Relaxed structures from a DFT study of these cases:
- an inhibitor layer of (diethylamino)trimethylsilane (bound by SiMe3(NEt2) → SiC7H18N* + ½ H2) on bare TiN(100)
- a full inhibitor layer of (diethylamino)trimethylsilane (bound by SiMe3(NEt2) → SiC7H18N* + ½ H2) on bare TiN(100)

They can include metastable forms and reference structures, such as a clean host or a free molecule. Learned potentials proposed many of the starting structures, and made any amorphous part.

A slab (C14H36N82Si2Ti80), relaxed in r2SCAN+rVV10 with the first 80 atoms held:
214
Lattice="13.3585 0 0 0 13.3585 0 0 0 27.5" pbc="T T F"
N 0 0 6
N 6.679 0 6
Ti 4.676 0.668 6
Ti 11.355 0.668 6
N 2.672 1.336 6
N 9.351 1.336 6
Ti 0.668 2.004 6
Ti 7.347 2.004 6
N 5.343 2.672 6
N 12.023 2.672 6
Ti 3.34 3.34 6
Ti 10.019 3.34 6
N 1.336 4.008 6
N 8.015 4.008 6
Ti 6.011 4.676 6
Ti 12.691 4.676 6
N 4.008 5.343 6
N 10.687 5.343 6
Ti 2.004 6.011 6
Ti 8.683 6.011 6
N 0 6.679 6
N 6.679 6.679 6
Ti 4.676 7.347 6
Ti 11.355 7.347 6
N 2.672 8.015 6
N 9.351 8.015 6
Ti 0.668 8.683 6
Ti 7.347 8.683 6
N 5.343 9.351 6
N 12.023 9.351 6
Ti 3.34 10.019 6
Ti 10.019 10.019 6
N 1.336 10.687 6
N 8.015 10.687 6
Ti 6.011 11.355 6
Ti 12.691 11.355 6
N 4.008 12.023 6
N 10.687 12.023 6
Ti 2.004 12.691 6
Ti 8.683 12.691 6
Ti 0 0 8.112
Ti 6.679 0 8.112
N 4.676 0.668 8.112
N 11.355 0.668 8.112
Ti 2.672 1.336 8.112
Ti 9.351 1.336 8.112
N 0.668 2.004 8.112
N 7.347 2.004 8.112
Ti 5.343 2.672 8.112
Ti 12.023 2.672 8.112
N 3.34 3.34 8.112
N 10.019 3.34 8.112
Ti 1.336 4.008 8.112
Ti 8.015 4.008 8.112
N 6.011 4.676 8.112
N 12.691 4.676 8.112
Ti 4.008 5.343 8.112
Ti 10.687 5.343 8.112
N 2.004 6.011 8.112
N 8.683 6.011 8.112
Ti 0 6.679 8.112
Ti 6.679 6.679 8.112
N 4.676 7.347 8.112
N 11.355 7.347 8.112
Ti 2.672 8.015 8.112
Ti 9.351 8.015 8.112
N 0.668 8.683 8.112
N 7.347 8.683 8.112
Ti 5.343 9.351 8.112
Ti 12.023 9.351 8.112
N 3.34 10.019 8.112
N 10.019 10.019 8.112
Ti 1.336 10.687 8.112
Ti 8.015 10.687 8.112
N 6.011 11.355 8.112
N 12.691 11.355 8.112
Ti 4.008 12.023 8.112
Ti 10.687 12.023 8.112
N 2.004 12.691 8.112
N 8.683 12.691 8.112
N 6.677 0.006 10.235
Ti 4.676 0.683 10.23
Ti 11.386 0.656 10.226
N 2.672 1.338 10.237
N 9.354 1.336 10.239
Ti 0.662 1.976 10.224
Ti 7.326 2.015 10.23
N 12.026 2.668 10.241
Ti 10.021 3.335 10.222
Ti 3.361 3.366 10.235
N 1.337 4.002 10.243
N 8.007 4.009 10.243
Ti 5.978 4.668 10.236
Ti 12.691 4.674 10.222
N 4.008 5.345 10.247
N 10.686 5.34 10.239
Ti 2.029 6.004 10.225
Ti 8.683 6.009 10.223
N 0.006 6.681 10.241
N 6.679 6.676 10.241
Ti 4.667 7.32 10.219
Ti 11.349 7.343 10.221
N 2.671 8.016 10.237
N 9.35 8.014 10.239
Ti 0.668 8.699 10.232
Ti 7.35 8.687 10.222
N 5.341 9.347 10.234
N 12.025 9.356 10.237
Ti 3.326 10.024 10.226
Ti 10.022 10.017 10.221
N 8.018 10.69 10.238
Ti 6.016 11.359 10.216
Ti 12.717 11.376 10.235
N 4.002 12.028 10.234
N 10.691 12.021 10.242
Ti 1.97 12.679 10.233
Ti 8.682 12.696 10.222
N 0.002 13.357 10.248
N 5.338 2.673 10.268
N 1.337 10.684 10.263
Ti 6.68 -0.001 12.225
Ti 2.666 1.327 12.218
Ti 9.351 1.338 12.224
Ti 12.026 2.668 12.235
Ti 1.339 4.017 12.235
Ti 8.019 4.008 12.23
Ti 10.686 5.342 12.232
Ti 6.681 6.685 12.229
Ti 13.351 6.677 12.225
Ti 2.668 8.01 12.227
Ti 9.35 8.015 12.233
Ti 12.018 9.343 12.225
Ti 5.353 9.356 12.217
Ti 8.015 10.687 12.231
Ti 4.016 12.021 12.217
Ti 10.682 12.024 12.233
N 0.671 2.012 12.348
N 4.682 7.369 12.341
N 4.671 0.661 12.361
N 11.344 0.669 12.368
N 7.35 2.007 12.363
Ti 5.324 2.671 12.362
N 3.328 3.335 12.36
N 10.019 3.337 12.392
N 6.028 4.677 12.365
N 12.69 4.674 12.389
N 1.992 6.016 12.373
N 8.683 6.011 12.39
N 11.353 7.346 12.393
N 0.663 8.675 12.367
N 7.347 8.684 12.391
N 3.346 10.015 12.351
N 10.017 10.019 12.381
Ti 1.344 10.685 12.361
N 12.682 11.346 12.356
N 6.011 11.356 12.388
N 2.021 12.691 12.361
N 8.682 12.693 12.391
Ti 4.014 5.351 12.461
Ti 0 13.346 12.475
H 7.56 1.335 14.595
H 1.953 2.689 14.569
C 4.183 5.465 14.633
H 4.125 9.797 14.569
H 11.716 10.195 14.619
H 2.973 12.12 14.661
C 0.101 13.338 14.656
H 0.993 0.559 14.934
H 3.709 1.085 14.894
H 5.167 5.898 14.859
H 2.199 8.718 14.897
H 0.465 8.867 14.88
N 1.477 10.687 14.949
H 5.355 0.541 14.962
H 12.602 0.553 15.038
N 5.11 2.627 15.029
H 6.854 3.775 14.975
H 3.436 6.185 15.002
C 4.662 1.265 15.402
C 2.176 3.298 15.448
H 1.528 4.183 15.398
C 1.363 9.265 15.354
C 2.777 11.305 15.37
C 3.993 10.392 15.472
C 11.881 10.792 15.518
C 7.474 1.799 15.578
C 6.468 2.941 15.574
Si 3.946 3.922 15.575
H 4.883 11.013 15.599
H 11.056 11.513 15.562
Si 0.137 11.754 15.568
H 8.456 2.198 15.842
H 7.226 1.029 16.309
H 1.858 2.725 16.323
H 3.938 9.713 16.322
H 2.662 11.793 16.346
H 11.772 10.131 16.381
H 6.394 3.316 16.602
C 1.327 8.941 16.845
C 4.49 0.958 16.889
H 1.444 7.862 16.975
H 4.381 13.238 17.024
H 3.602 1.435 17.304
H 0.378 9.227 17.298
C 4.199 4.29 17.415
H 2.124 9.431 17.404
C 0.396 12.144 17.403
H 5.349 1.28 17.479
H 5.097 4.886 17.59
H 1.18 12.889 17.555
H 3.351 4.913 17.719
H 12.823 12.606 17.749
H 4.224 3.428 18.083
H 0.599 11.294 18.055
